Relaxed point defects in CdSe2Hg2S (P3m1)

Each is one defect in a periodic cell, named by the atoms that it adds and removes. Nearby atoms may have rearranged, and its site needn't be the most stable one. Unless it was free, the lattice is the bulk crystal's, which may come from another functional.

Se in place of one Hg atom (Cd9Hg17S9Se19, charge +2), relaxed in r2SCAN+rVV10:
54
Lattice="-12.8212 0 0 -6.4106 -11.1035 0 -6.4106 3.7012 10.4806" pbc="T T T"
Cd -6.411 -11.032 0.043
Cd -17.087 -7.382 0.033
Cd -8.558 -7.383 0.023
Se -12.823 -7.425 2.605
Se -14.911 -3.685 2.634
Se -10.728 -3.68 2.631
Se -6.411 -3.661 2.635
Se -8.51 0.011 2.592
Se -4.313 0.01 2.597
Se -17.04 -7.414 2.725
Se -8.615 -7.409 2.71
Se -12.816 0.122 2.811
Se -19.23 -8.658 3.599
Hg -12.813 -5.007 3.614
Hg -8.551 -4.861 3.582
Hg -17.089 -4.85 3.592
Hg -14.868 -8.712 3.685
Hg -10.769 -8.708 3.685
Hg -15.139 -1.284 3.661
Hg -10.493 -1.285 3.67
Hg -6.412 -1.226 3.685
Se -19.223 -8.712 6.064
Se -17.056 -4.929 6.226
Se -12.823 -4.942 6.239
Se -8.587 -4.932 6.22
Se -14.924 -8.584 6.29
Se -10.71 -8.581 6.29
Se -14.945 -1.292 6.26
Se -10.699 -1.293 6.266
Se -6.415 -1.204 6.302
Hg -19.232 -6.103 7.073
Hg -15.087 1.138 7.169
Hg -10.535 1.132 7.181
Hg -14.936 -6.128 7.285
Hg -10.707 -6.122 7.288
Hg -17.118 -2.49 7.263
Hg -12.823 -2.531 7.282
Hg -8.526 -2.501 7.268
Hg -6.402 1.24 7.303
S -19.233 -6.201 9.631
S -14.939 1.241 9.703
S -10.704 1.242 9.71
S -23.5 -6.143 9.819
S -14.966 -6.146 9.816
S -21.362 -2.457 9.802
S -17.106 -2.456 9.796
S -12.822 -2.468 9.812
S -19.232 1.303 9.848
Cd -21.349 -7.409 10.415
Cd -17.117 -7.407 10.42
Cd -19.232 -3.758 10.434
Cd -17.079 0.025 10.46
Cd -12.823 0.011 10.463
Cd -8.563 0.025 10.464

Se in place of one Hg atom (Cd9Hg17S9Se19, charge +1, atomic moments summing to 0.7 μB), relaxed in r2SCAN+rVV10:
54
Lattice="-12.8212 0 0 -6.4106 -11.1035 0 -6.4106 3.7012 10.4806" pbc="T T T"
Cd -8.594 -7.359 0.036
Cd -10.705 -3.686 0.011
Cd -6.411 -3.691 0.011
Cd -2.138 -3.681 0.01
Se -16.985 -7.406 2.63
Se -12.793 -7.409 2.621
Se -8.539 0.012 2.633
Se -4.313 0.086 2.626
Se -8.396 -7.428 2.666
Se -14.943 -3.675 2.662
Se -10.723 -3.705 2.656
Se -6.452 -3.661 2.657
Se -12.821 0.001 2.709
Hg -10.567 -8.526 3.562
Hg -12.836 -4.984 3.63
Hg -8.588 -4.986 3.566
Hg -17.139 -4.855 3.589
Hg -6.398 -1.21 3.645
Se -18.754 -8.903 3.716
Hg -14.832 -8.688 3.693
Hg -15.174 -1.253 3.681
Hg -10.583 -1.285 3.657
Se -10.749 -8.6 6.213
Se -17.1 -4.969 6.227
Se -8.564 -4.912 6.22
Se -19.335 -8.724 6.263
Se -14.997 -8.618 6.298
Se -12.82 -4.945 6.258
Se -14.951 -1.265 6.281
Se -10.672 -1.232 6.273
Se -6.399 -1.2 6.275
Hg -19.267 -6.192 7.125
Hg -10.662 -6.165 7.227
Hg -14.952 -6.146 7.247
Hg -17.111 -2.522 7.214
Hg -12.787 -2.502 7.221
Hg -8.514 -2.476 7.232
Hg -10.718 1.221 7.239
Hg -15.178 1.163 7.26
Hg -6.439 1.25 7.262
S -19.235 -6.178 9.691
S -23.499 -6.146 9.775
S -14.98 -6.128 9.788
S -21.375 -2.447 9.78
S -17.131 -2.446 9.759
S -12.851 -2.447 9.767
S -14.968 1.242 9.78
S -10.689 1.241 9.779
S -19.242 1.298 9.812
Cd -10.713 -3.672 10.422
Cd -21.355 -7.39 10.464
Cd -17.109 -7.399 10.46
Cd -12.833 -7.322 10.464
Cd -19.248 -3.729 10.453

Se in place of one Cd atom (Cd8Hg18S9Se19, charge +2), relaxed in r2SCAN+rVV10:
54
Lattice="-12.8212 0 0 -6.4106 -11.1035 0 -6.4106 3.7012 10.4806" pbc="T T T"
Cd -14.907 -11.066 0.002
Cd -6.409 -3.677 0.032
Cd -10.552 -3.698 0.054
Cd -2.276 -3.7 0.054
Se -12.823 -0.284 0.149
Se -12.821 -0.21 2.439
Se -17.045 -7.431 2.626
Se -12.823 -7.447 2.615
Se -8.6 -7.431 2.631
Se -14.963 -3.762 2.671
Se -10.685 -3.763 2.671
Se -6.416 -3.653 2.685
Se -8.529 0.066 2.664
Se -4.29 0.066 2.658
Hg -19.232 -8.468 3.55
Hg -17.141 -4.983 3.609
Hg -12.823 -5.033 3.621
Hg -8.51 -4.985 3.617
Hg -14.921 -8.613 3.734
Hg -10.726 -8.616 3.733
Hg -15.198 -1.374 3.658
Hg -10.44 -1.377 3.658
Hg -6.405 -1.193 3.652
Se -19.233 -8.778 6.157
Se -12.826 -4.965 6.243
Se -17.16 -4.938 6.239
Se -8.489 -4.944 6.245
Se -10.701 -1.254 6.245
Se -14.943 -1.248 6.245
Se -14.998 -8.519 6.34
Se -10.648 -8.52 6.338
Se -6.412 -1.155 6.303
Hg -6.411 1.344 7.083
Hg -19.228 -6.358 7.172
Hg -17.111 -2.491 7.184
Hg -12.822 -2.535 7.225
Hg -8.528 -2.496 7.184
Hg -14.995 1.194 7.217
Hg -10.647 1.188 7.213
Hg -15.003 -6.023 7.319
Hg -10.65 -6.024 7.318
S -19.236 -6.123 9.701
S -21.354 -2.401 9.733
S -17.119 -2.399 9.733
S -23.39 -6.079 9.804
S -15.081 -6.071 9.803
S -12.825 -2.422 9.767
S -14.926 1.284 9.758
S -10.719 1.286 9.755
S -19.232 1.25 9.885
Cd -19.235 -3.671 10.443
Cd -17.151 -7.36 10.475
Cd -14.981 -3.619 10.463
Cd -10.673 -3.624 10.458

Se in place of one Cd atom (Cd8Hg18S9Se19, charge +1, atomic moments summing to 0.7 μB), relaxed in r2SCAN+rVV10:
54
Lattice="-12.8212 0 0 -6.4106 -11.1035 0 -6.4106 3.7012 10.4806" pbc="T T T"
Cd -6.411 -3.63 0.02
Cd -10.526 -3.717 0.066
Cd -2.296 -3.718 0.066
Se -12.847 -0.48 0.21
Se -12.822 -0.242 2.541
Se -17.045 -7.435 2.624
Se -12.823 -7.445 2.62
Se -8.601 -7.436 2.625
Se -8.522 0.056 2.645
Se -4.299 0.053 2.644
Se -14.98 -3.761 2.682
Se -10.667 -3.763 2.682
Se -6.416 -3.646 2.666
Hg -19.233 -8.504 3.523
Hg -17.155 -4.989 3.603
Hg -12.823 -5.015 3.597
Hg -8.493 -4.992 3.608
Hg -15.155 -1.339 3.641
Hg -10.478 -1.344 3.64
Hg -14.924 -8.636 3.728
Hg -10.722 -8.639 3.725
Hg -6.409 -1.201 3.665
Se -19.232 -8.77 6.15
Se -17.151 -4.944 6.228
Se -12.825 -4.945 6.224
Se -8.497 -4.95 6.232
Se -10.696 -1.251 6.248
Se -14.95 -1.246 6.25
Se -14.995 -8.514 6.341
Se -10.65 -8.514 6.338
Se -6.412 -1.159 6.311
Hg -6.411 1.345 7.086
Hg -19.229 -6.335 7.163
Hg -17.106 -2.502 7.182
Hg -12.823 -2.524 7.234
Hg -8.535 -2.506 7.181
Hg -14.99 1.195 7.22
Hg -10.651 1.188 7.217
Hg -14.984 -6.011 7.326
Hg -10.666 -6.013 7.328
S -19.234 -6.133 9.7
S -21.345 -2.405 9.732
S -17.125 -2.404 9.733
S -23.421 -6.025 9.797
S -15.052 -6.015 9.795
S -12.823 -2.38 9.774
S -14.936 1.32 9.76
S -10.707 1.319 9.758
S -19.231 1.094 9.904
Cd -19.235 -3.687 10.448
Cd -21.365 -7.306 10.462
Cd -17.102 -7.307 10.462
Cd -14.978 -3.597 10.452
Cd -10.669 -3.605 10.451

Hg in place of one S atom (Cd9Hg19S8Se18, charge +2), relaxed in r2SCAN+rVV10:
54
Lattice="-12.8212 0 0 -6.4106 -11.1035 0 -6.4106 3.7012 10.4806" pbc="T T T"
Cd -17.097 -7.425 0.04
Cd -12.829 -7.399 -0.001
Cd -8.542 -7.396 0.001
Cd -10.684 -3.658 0.009
Cd -19.214 -11.079 0.061
Cd -14.977 -11.08 0.061
Cd -10.686 -10.58 0.199
Cd -14.5 -3.969 0.197
Cd -6.867 -3.964 0.2
Se -12.773 -7.407 2.635
Se -8.593 -7.408 2.636
Se -10.685 -3.693 2.648
Se -17.095 -7.46 2.665
Se -14.968 -3.709 2.714
Se -6.393 -3.706 2.716
Se -4.274 -0.081 2.699
Se -12.751 0.042 2.685
Se -8.616 0.04 2.684
Hg -10.683 -8.706 3.643
Hg -19.293 -8.592 3.619
Hg -14.893 -8.594 3.617
Hg -17.089 -5.045 3.595
Hg -12.787 -4.972 3.632
Hg -8.574 -4.969 3.621
Hg -14.842 -1.214 3.561
Hg -6.523 -1.212 3.568
Hg -10.683 -1.296 3.699
Se -17.097 -4.87 6.226
Se -14.996 -1.248 6.203
Se -6.377 -1.245 6.209
Se -19.288 -8.588 6.274
Se -14.89 -8.579 6.272
Se -10.68 -8.63 6.261
Se -12.799 -4.963 6.259
Se -8.57 -4.966 6.251
Se -10.686 -1.323 6.339
Hg -10.674 1.23 6.622
Hg -19.198 -6.099 7.173
Hg -14.995 -6.093 7.179
Hg -12.927 -2.51 7.161
Hg -8.444 -2.516 7.158
Hg -14.986 1.164 7.172
Hg -6.372 1.169 7.174
Hg -10.683 -6.196 7.261
Hg -17.096 -2.451 7.282
S -19.275 -6.147 9.735
S -14.917 -6.145 9.738
S -21.381 -2.512 9.722
S -12.811 -2.509 9.724
S -19.208 1.281 9.733
S -14.982 1.281 9.731
S -23.507 -6.165 9.785
S -17.097 -2.438 9.803
Hg -10.684 1.209 9.773

Hg in place of one Se atom (Cd9Hg19S9Se17, charge -2), loosely relaxed in r2SCAN+rVV10:
54
Lattice="-12.8212 0 0 -6.4106 -11.1035 0 -6.4106 3.7012 10.4806" pbc="T T T"
Cd -14.929 -3.638 0.037
Cd -10.714 -3.628 0.04
Cd -6.422 -3.639 0.026
Cd -15.023 -11.016 0.101
Cd -10.639 -11.012 0.093
Cd -12.827 -7.147 0.079
Se -12.822 -0.375 2.333
Se -17.22 -7.443 2.587
Se -8.418 -7.449 2.599
Se -12.818 -7.236 2.742
Se -15.016 -3.752 2.674
Se -10.613 -3.755 2.683
Se -6.411 -3.734 2.651
Se -8.569 -0.007 2.736
Se -4.251 0.003 2.726
Hg -15 -8.559 3.393
Hg -10.637 -8.553 3.431
Hg -19.217 -9.131 3.506
Hg -14.958 -1.284 3.635
Hg -10.687 -1.285 3.635
Hg -6.4 -1.298 3.594
Hg -17.118 -5.037 3.694
Hg -8.513 -5.045 3.707
Hg -12.817 -4.766 3.734
Hg -19.215 -8.713 6.102
Se -14.969 -8.562 6.138
Se -10.688 -8.591 6.157
Se -6.42 -1.23 6.231
Se -17.362 -5.051 6.317
Se -8.263 -5.071 6.331
Se -14.964 -1.219 6.261
Se -10.701 -1.217 6.271
Se -12.811 -4.904 6.361
Hg -15.095 -6.053 7.087
Hg -10.534 -6.084 7.081
Hg -17.102 -2.584 7.102
Hg -8.55 -2.597 7.084
Hg -6.427 1.243 7.078
Hg -12.842 -2.423 7.267
Hg -15.118 1.209 7.295
Hg -10.437 1.181 7.317
Hg -19.171 -6.734 7.887
S -19.236 1.254 9.643
S -23.492 -6.088 9.688
S -14.982 -6.087 9.693
S -21.377 -2.358 9.687
S -17.096 -2.354 9.702
S -12.827 -2.399 9.797
S -14.974 1.327 9.826
S -10.68 1.32 9.823
Cd -12.825 -7.339 10.225
S -19.245 -5.974 10.357
Cd -15.006 -3.623 10.473
Cd -10.646 -3.625 10.461

Cd in place of one S atom (Cd10Hg18S8Se18, charge +2), relaxed in r2SCAN+rVV10:
54
Lattice="-12.8212 0 0 -6.4106 -11.1035 0 -6.4106 3.7012 10.4806" pbc="T T T"
Cd -17.095 -7.42 0.032
Cd -14.679 -3.869 0.07
Cd -6.703 -3.876 0.075
Cd -12.814 0.015 0.056
Cd -8.555 0.014 0.055
Cd -10.685 -10.636 0.151
Cd -4.276 -2.471 0.857
Se -12.779 -7.403 2.623
Se -8.589 -7.402 2.622
Se -10.685 -3.675 2.637
Se -17.096 -7.448 2.662
Se -14.914 -3.736 2.704
Se -6.45 -3.73 2.705
Se -4.276 -0.062 2.72
Se -12.755 0.058 2.683
Se -8.618 0.057 2.682
Hg -19.294 -8.576 3.635
Hg -14.895 -8.577 3.633
Hg -17.091 -5.024 3.582
Hg -14.811 -1.231 3.585
Hg -6.561 -1.224 3.591
Hg -10.683 -8.624 3.68
Hg -12.703 -5.004 3.694
Hg -8.66 -5 3.688
Hg -10.686 -1.28 3.704
Se -17.097 -4.87 6.218
Se -14.988 -1.248 6.217
Se -6.384 -1.245 6.221
Se -10.684 -8.66 6.285
Se -19.293 -8.578 6.282
Se -14.896 -8.575 6.28
Se -12.795 -4.98 6.301
Se -8.575 -4.979 6.297
Se -10.685 -1.326 6.337
Hg -10.682 1.226 6.579
Hg -19.178 -6.097 7.202
Hg -15.014 -6.096 7.205
Hg -12.919 -2.515 7.174
Hg -8.449 -2.517 7.177
Hg -14.968 1.16 7.2
Hg -6.4 1.163 7.205
Hg -10.682 -6.235 7.302
Hg -17.095 -2.455 7.269
S -21.386 -2.501 9.731
S -12.806 -2.503 9.73
S -14.979 1.273 9.75
S -23.506 -6.171 9.819
S -19.274 -6.128 9.756
S -14.917 -6.127 9.757
S -17.097 -2.435 9.788
S -19.215 1.273 9.753
Cd -19.241 -3.67 10.466
Cd -14.952 -3.669 10.465
Cd -17.097 0.034 10.475

Cd in place of one S atom (Cd10Hg18S8Se18, charge -2), relaxed in r2SCAN+rVV10:
54
Lattice="-12.8212 0 0 -6.4106 -11.1035 0 -6.4106 3.7012 10.4806" pbc="T T T"
Cd -19.242 -11.087 0.04
Cd -12.841 -7.488 0.036
Cd -8.591 -7.402 0.045
Cd -8.484 -0.017 0.027
Cd -17.089 -7.397 0.061
Cd -14.448 -3.979 0.109
Cd -4.063 -2.405 0.816
Se -6.217 -3.598 2.341
Se -10.636 -3.756 2.592
Se -17.112 -7.47 2.695
Se -13.003 -7.433 2.693
Se -8.552 -7.318 2.685
Se -14.988 -3.685 2.673
Se -12.784 -0.035 2.669
Se -8.544 0.024 2.668
Se -4.272 0.36 2.723
Hg -8.341 -4.799 3.528
Hg -6.326 -1.151 3.519
Hg -12.757 -4.96 3.589
Hg -10.622 -1.349 3.65
Hg -15.045 -1.088 3.557
Hg -19.31 -8.677 3.695
Hg -17.165 -5.043 3.657
Hg -10.751 -8.31 3.809
Hg -15.053 -8.714 3.954
Se -12.866 -4.969 6.218
Se -8.551 -4.899 6.189
Se -6.379 -1.281 6.181
Se -14.949 -1.242 6.223
Se -10.696 -0.959 6.235
Se -19.083 -8.728 6.316
Se -17.099 -4.934 6.269
Se -10.779 -8.54 6.416
Se -8.978 2.226 6.572
Hg -12.678 -2.46 7.043
Hg -8.667 -2.397 7.019
Hg -6.599 1.238 6.974
Hg -14.953 -6.359 7.08
Hg -19.29 -6.251 7.106
Hg -14.94 1.29 7.05
Hg -17.058 -2.474 7.243
Hg -10.685 -6.016 7.315
Hg -11.124 0.989 8.404
S -12.845 -2.68 9.64
S -19.187 -6.193 9.712
S -14.859 -6.078 9.678
S -21.357 -2.534 9.667
S -19.174 1.271 9.651
S -15 1.252 9.682
S -17.146 -2.467 9.799
S -23.464 -6.175 9.859
Cd -12.925 -0.196 10.123
Cd -16.955 -7.261 10.439
Cd -17.079 0.031 10.436

Cd in place of one S atom (Cd10Hg18S8Se18, charge -1, atomic moments summing to 0.6 μB), relaxed in r2SCAN+rVV10:
54
Lattice="-12.8212 0 0 -6.4106 -11.1035 0 -6.4106 3.7012 10.4806" pbc="T T T"
Cd -10.593 -10.892 0.013
Cd -12.831 -7.469 0.028
Cd -8.556 -7.4 0.017
Cd -12.821 0.009 0.037
Cd -8.5 -0.004 0.042
Cd -17.082 -7.398 0.051
Cd -14.463 -3.978 0.078
Cd -4.097 -2.418 0.895
Se -6.245 -3.615 2.386
Se -10.644 -3.741 2.604
Se -17.115 -7.471 2.682
Se -13.003 -7.427 2.681
Se -8.54 -7.327 2.657
Se -14.978 -3.691 2.652
Se -12.768 -0.025 2.665
Se -8.56 0.025 2.68
Se -4.262 0.257 2.729
Hg -8.386 -4.826 3.546
Hg -12.758 -4.96 3.601
Hg -6.379 -1.166 3.552
Hg -14.971 -1.124 3.593
Hg -19.313 -8.674 3.7
Hg -10.747 -8.347 3.713
Hg -17.137 -5.055 3.661
Hg -10.637 -1.347 3.691
Hg -15.06 -8.701 3.929
Se -12.854 -4.964 6.232
Se -8.546 -4.91 6.2
Se -6.383 -1.286 6.199
Se -14.949 -1.244 6.242
Se -19.074 -8.739 6.315
Se -10.779 -8.561 6.33
Se -17.093 -4.934 6.271
Se -10.688 -0.922 6.277
Se -8.941 2.239 6.537
Hg -12.666 -2.452 7.017
Hg -8.68 -2.405 7.012
Hg -6.582 1.231 6.994
Hg -14.952 1.309 7.007
Hg -14.948 -6.352 7.079
Hg -19.276 -6.263 7.095
Hg -17.062 -2.477 7.248
Hg -10.679 -6.069 7.287
Hg -11.113 1.059 8.425
S -12.82 -2.617 9.634
S -19.206 -6.183 9.708
S -14.88 -6.107 9.69
S -21.352 -2.538 9.653
S -19.164 1.268 9.651
S -15.004 1.276 9.651
S -23.472 -6.17 9.835
S -17.125 -2.466 9.8
Cd -12.984 -0.163 10.174
Cd -17.065 0.031 10.443

Cd in place of one Se atom (Cd10Hg18S9Se17, charge +2), relaxed in r2SCAN+rVV10:
54
Lattice="-12.8212 0 0 -6.4106 -11.1035 0 -6.4106 3.7012 10.4806" pbc="T T T"
Cd -17.065 -7.378 0.02
Cd -12.819 -7.421 0.031
Cd -8.572 -7.38 0.021
Cd -14.934 -3.722 0.031
Cd -10.707 -3.721 0.034
Cd -12.82 -0.038 0.052
Se -6.41 -3.656 2.628
Se -8.523 -0.013 2.632
Se -4.302 -0.015 2.628
Se -17.031 -7.351 2.682
Se -12.816 -7.423 2.665
Se -8.597 -7.36 2.682
Se -14.947 -3.718 2.671
Se -10.695 -3.719 2.673
Se -12.821 -0.084 2.717
Hg -19.219 -8.646 3.096
Hg -14.926 -8.703 3.598
Hg -10.702 -8.705 3.595
Hg -12.822 -4.976 3.609
Hg -17.129 -4.87 3.601
Hg -8.511 -4.875 3.591
Hg -15.04 -1.263 3.587
Hg -10.602 -1.267 3.592
Hg -6.411 -1.237 3.659
Cd -19.23 -8.662 6.153
Se -14.969 -8.556 6.243
Se -10.667 -8.556 6.24
Se -17.06 -4.935 6.247
Se -12.821 -4.929 6.245
Se -8.584 -4.94 6.241
Se -14.93 -1.264 6.234
Se -10.714 -1.264 6.238
Se -6.413 -1.179 6.275
Hg -17.118 -2.454 7.227
Hg -8.527 -2.464 7.221
Hg -6.405 1.303 7.21
Hg -14.915 -6.116 7.32
Hg -10.728 -6.118 7.322
Hg -19.233 -5.876 7.302
Hg -12.824 -2.516 7.288
Hg -15.221 1.076 7.297
Hg -10.42 1.08 7.291
S -23.524 -6.157 9.833
S -19.232 -6.207 9.774
S -14.938 -6.158 9.832
S -21.347 -2.471 9.76
S -17.111 -2.471 9.764
S -12.82 -2.485 9.806
S -19.231 1.232 9.757
S -14.957 1.224 9.78
S -10.683 1.225 9.776
Cd -12.818 -0.025 10.467
Cd -14.985 3.693 10.471
Cd -10.656 3.693 10.467

Cd in place of one Se atom (Cd10Hg18S9Se17, charge +4), relaxed in r2SCAN+rVV10:
54
Lattice="-12.8212 0 0 -6.4106 -11.1035 0 -6.4106 3.7012 10.4806" pbc="T T T"
Cd -8.599 -7.312 0.038
Cd -12.824 -7.393 0.136
Cd -17.041 -7.31 0.058
Cd -14.916 -3.672 0.067
Cd -10.725 -3.676 0.065
Se -6.436 -3.514 2.607
Se -12.855 -0.072 2.64
Se -8.427 0.134 2.59
Se -4.43 0.117 2.591
Se -12.813 -7.437 2.743
Se -17.014 -7.327 2.704
Se -8.623 -7.334 2.687
Se -14.944 -3.773 2.694
Se -10.734 -3.791 2.695
Hg -19.223 -8.58 2.891
Hg -10.366 -1.339 3.261
Hg -15.343 -1.347 3.379
Hg -8.45 -4.858 3.508
Hg -17.234 -4.843 3.496
Hg -10.671 -8.652 3.715
Hg -14.946 -8.635 3.725
Hg -12.852 -5.019 3.655
Hg -6.436 -1.186 3.787
Cd -12.81 -0.407 5.201
Se -17.038 -4.894 6.162
Se -8.559 -4.925 6.174
Se -14.978 -1.371 6.214
Se -10.617 -1.342 6.18
Se -15.065 -8.475 6.321
Se -10.599 -8.497 6.314
Se -12.796 -4.999 6.271
Se -6.421 -0.986 6.355
Hg -6.428 1.58 7.244
Hg -17.419 -2.599 7.329
Hg -8.224 -2.624 7.334
Hg -14.962 -6.015 7.383
Hg -10.626 -6.048 7.383
Hg -19.191 -5.666 7.37
Hg -15.465 0.857 7.41
Hg -10.185 0.87 7.428
Hg -12.73 -2.736 7.468
S -19.231 -6.148 9.775
S -21.33 -2.42 9.799
S -17.136 -2.422 9.796
S -19.232 1.269 9.775
S -14.99 1.263 9.804
S -10.661 1.262 9.816
S -23.52 -6.084 9.874
S -14.943 -6.089 9.873
S -12.819 -2.409 9.898
Cd -12.818 -7.389 10.347
Cd -21.391 -7.363 10.423
Cd -17.07 -7.363 10.427
Cd -12.828 0.072 10.446

Cd in place of one Se atom (Cd10Hg18S9Se17, charge -2), relaxed in r2SCAN+rVV10:
54
Lattice="-12.8212 0 0 -6.4106 -11.1035 0 -6.4106 3.7012 10.4806" pbc="T T T"
Cd -17.096 -7.441 0.026
Cd -8.677 -7.429 0.007
Cd -6.489 -3.786 0.045
Cd -8.597 -0.08 0.01
Cd -12.818 -7.404 0.126
Cd -10.779 -3.69 0.063
Cd -14.967 -3.738 0.208
Cd -4.309 -0.034 0.182
Hg -19.463 -9.213 1.919
Hg -13.411 -1.132 2.576
Se -17.266 -7.444 2.669
Se -8.639 -7.404 2.664
Se -6.516 -3.753 2.678
Se -10.848 -3.683 2.721
Se -8.543 -0.134 2.675
Se -12.87 -7.446 2.767
Se -15.04 -3.48 2.825
Se -3.916 -0.221 2.784
Hg -10.708 -8.848 3.471
Hg -15.118 -8.699 3.472
Hg -17.073 -4.974 3.474
Hg -6.204 -1.242 3.482
Hg -8.686 -4.954 3.612
Hg -13.075 -4.963 3.688
Cd -10.639 -1.299 3.792
Hg -12.076 0.991 4.462
Se -14.919 -1.254 5.858
Se -15.095 -8.749 6.188
Se -10.704 -8.721 6.193
Se -17.167 -4.873 6.189
Se -6.384 -1.282 6.187
Se -12.856 -4.985 6.329
Se -8.55 -4.979 6.272
Se -10.634 -1.377 6.476
Se -19.335 -8.569 6.562
Hg -15.088 -6.261 7.056
Hg -16.924 -2.381 7.131
Hg -6.476 1.199 7.097
Hg -10.675 -6.285 7.158
Hg -13.021 -2.437 7.196
Hg -15.022 0.985 7.181
Hg -8.402 -2.555 7.307
Hg -19.175 -6.065 7.37
Hg -10.788 1.155 7.399
S -15.125 -6.186 9.622
S -23.512 -6.22 9.719
S -17.172 -2.433 9.713
S -19.314 1.215 9.684
S -12.881 -2.543 9.762
S -15.036 1.155 9.765
S -19.269 -6.18 9.928
S -21.354 -2.479 9.858
S -10.721 1.17 9.932
Cd -12.935 -7.422 10.395

Cd in place of one Se atom (Cd10Hg18S9Se17, charge -4), relaxed in r2SCAN+rVV10:
54
Lattice="-12.8212 0 0 -6.4106 -11.1035 0 -6.4106 3.7012 10.4806" pbc="T T T"
Cd -8.509 -0.007 0.004
Cd -4.309 0.004 0.043
Cd -17.046 -7.479 0.106
Cd -8.603 -7.484 0.123
Cd -6.413 -3.818 0.142
Cd -12.827 -7.441 0.181
Cd -14.883 -3.669 0.161
Cd -10.738 -3.665 0.158
Hg -19.185 -9.316 2.112
Cd -12.794 -1.311 2.467
Se -8.723 -0.265 2.586
Se -4.236 -0.241 2.632
Se -17.18 -7.369 2.745
Se -12.888 -7.489 2.813
Se -8.518 -7.388 2.753
Se -6.372 -3.929 2.76
Se -14.75 -3.255 2.757
Se -10.82 -3.299 2.767
Hg -6.486 -1.352 3.283
Hg -10.643 -8.83 3.43
Hg -15.133 -8.891 3.478
Hg -16.712 -4.864 3.5
Hg -12.791 -4.942 3.483
Hg -8.805 -4.864 3.468
Hg -14.47 0.447 4.106
Hg -11.275 0.367 4.239
Se -6.39 -1.406 6.104
Se -15.004 -8.791 6.22
Se -10.583 -8.783 6.198
Se -19.197 -8.687 6.247
Se -12.829 -5.023 6.212
Se -17.147 -4.942 6.223
Se -8.523 -4.932 6.209
Se -14.989 -1.411 6.329
Se -10.645 -1.402 6.445
Hg -15.033 -6.285 7.039
Hg -10.634 -6.293 7.037
Hg -6.362 1.055 6.999
Hg -19.26 -6.276 7.152
Hg -12.842 -2.57 7.3
Hg -8.46 -2.529 7.344
Hg -14.796 1.054 7.312
Hg -17.11 -2.539 7.356
Hg -10.766 1.1 7.378
S -23.442 -6.187 9.629
S -15.026 -6.192 9.641
S -19.222 1.213 9.583
S -19.231 -6.136 9.767
S -12.831 -2.585 9.867
S -21.323 -2.452 9.915
S -17.147 -2.454 9.919
S -14.947 1.166 9.857
S -10.684 1.177 9.913
Cd -12.825 -7.402 10.429

Cd in place of one Se atom (Cd10Hg18S9Se17, charge -1, atomic moments summing to 0.7 μB), relaxed in r2SCAN+rVV10:
54
Lattice="-12.8212 0 0 -6.4106 -11.1035 0 -6.4106 3.7012 10.4806" pbc="T T T"
Cd -17.094 -7.415 0.027
Cd -8.619 -7.394 0.046
Cd -10.734 -3.664 0.032
Cd -6.417 -3.745 0.022
Cd -8.61 -0.04 0.01
Cd -12.825 -7.452 0.109
Cd -14.965 -3.732 0.063
Cd -4.317 0.003 0.084
Hg -19.249 -9.339 2.199
Hg -14.19 -0.978 2.342
Se -17.254 -7.458 2.676
Se -12.838 -7.465 2.747
Se -8.481 -7.479 2.685
Se -10.766 -3.735 2.688
Se -6.469 -3.715 2.662
Se -15.025 -3.574 2.703
Se -4.107 -0.127 2.715
Se -8.593 -0.046 2.681
Hg -10.63 -8.743 3.55
Hg -15.092 -8.619 3.574
Hg -17.142 -4.974 3.64
Hg -13.002 -4.966 3.603
Hg -8.579 -5.023 3.621
Hg -6.338 -1.232 3.581
Cd -10.444 -1.451 3.849
Hg -12.709 0.084 4.591
Se -14.98 -1.241 6.01
Se -19.271 -8.59 6.118
Se -15 -8.697 6.237
Se -10.631 -8.702 6.233
Se -6.359 -1.259 6.243
Se -8.571 -4.967 6.268
Se -17.16 -4.869 6.28
Se -12.843 -4.928 6.255
Se -10.577 -1.307 6.484
Hg -15.022 -6.205 7.089
Hg -6.39 1.226 7.145
Hg -10.731 -6.254 7.155
Hg -19.238 -6.212 7.249
Hg -12.961 -2.432 7.203
Hg -14.856 1.118 7.232
Hg -8.375 -2.555 7.312
Hg -16.962 -2.384 7.276
Hg -10.813 1.321 7.263
S -23.539 -6.19 9.728
S -15.079 -6.129 9.652
S -19.268 1.257 9.724
S -19.288 -6.196 9.814
S -21.344 -2.498 9.847
S -12.851 -2.503 9.769
S -17.16 -2.44 9.816
S -14.979 1.198 9.784
S -10.698 1.221 9.808
Cd -12.923 -7.366 10.433
